Relaxed structures: V2Se3

Sheets with different numbers of layers were taken from layered V2Se3, stacked as in the bulk. Each sheet stands free in vacuum, and its atoms and in-plane lattice relaxed.

A sheet of V2Se3 (C2/m), 1 layer, relaxed in r2SCAN+D3(BJ):
10
Lattice="9.4644 -0.0031 0 -0.5387 3.1505 0 0 0 17.4284" pbc="T T F"
Se 2.685 0.459 6.49
Se 8.953 1.531 7.22
Se 5.681 2.593 7.528
V 3.333 2.191 8.061
V 1.269 0.217 8.501
V 7.656 2.93 8.927
V 5.593 0.956 9.367
Se 3.244 0.555 9.9
Se -0.027 1.617 10.209
Se 6.241 2.688 10.938

A sheet of V2Se3 (C2/m), 1 layer, relaxed in rVV10:
10
Lattice="9.6168 0.0032 0 -0.5453 3.189 0 0 0 17.4284" pbc="T T F"
Se 2.742 0.469 6.482
Se 9.115 1.559 7.192
Se 5.785 2.63 7.477
V 3.407 2.224 8.085
V 1.295 0.221 8.512
V 7.777 2.971 8.916
V 5.665 0.969 9.344
Se 3.287 0.562 9.952
Se -0.044 1.634 10.236
Se 6.33 2.723 10.946

A sheet of V2Se3 (C2/m), 2 layers, relaxed in r2SCAN+D3(BJ):
20
Lattice="9.4625 -0.0036 0 -0.5387 3.1508 0 0 0 23.9982" pbc="T T F"
Se 2.643 0.452 6.527
Se 8.929 1.527 7.268
Se 5.661 2.589 7.541
V 3.309 2.187 8.087
V 1.243 0.213 8.554
V 7.626 2.925 8.966
V 5.56 0.951 9.373
Se 3.228 0.552 9.924
Se -0.065 1.61 10.254
Se 6.187 2.679 10.952
Se 2.396 2.031 13.046
Se 8.648 3.1 13.744
Se 5.895 1.008 14.074
V 3.562 0.609 14.626
V 0.957 1.785 15.032
V 7.879 1.347 15.444
V 5.274 2.523 15.911
Se 2.922 2.121 16.458
Se 0.193 0.033 16.73
Se 6.479 1.108 17.471

A sheet of V2Se3 (C2/m), 2 layers, relaxed in rVV10:
20
Lattice="9.6157 0.0014 0 -0.5458 3.192 0 0 0 23.9982" pbc="T T F"
Se 2.708 0.463 6.484
Se 9.1 1.556 7.209
Se 5.774 2.63 7.454
V 3.389 2.222 8.078
V 1.279 0.219 8.534
V 7.755 2.969 8.926
V 5.646 0.965 9.315
Se 3.282 0.561 9.946
Se -0.07 1.631 10.253
Se 6.284 2.717 10.932
Se 2.441 2.06 13.066
Se 8.795 3.147 13.745
Se 5.989 1.024 14.053
V 3.625 0.62 14.684
V 0.97 1.808 15.072
V 7.992 1.367 15.464
V 5.336 2.555 15.92
Se 2.951 2.147 16.544
Se 0.171 0.029 16.789
Se 6.563 1.122 17.514
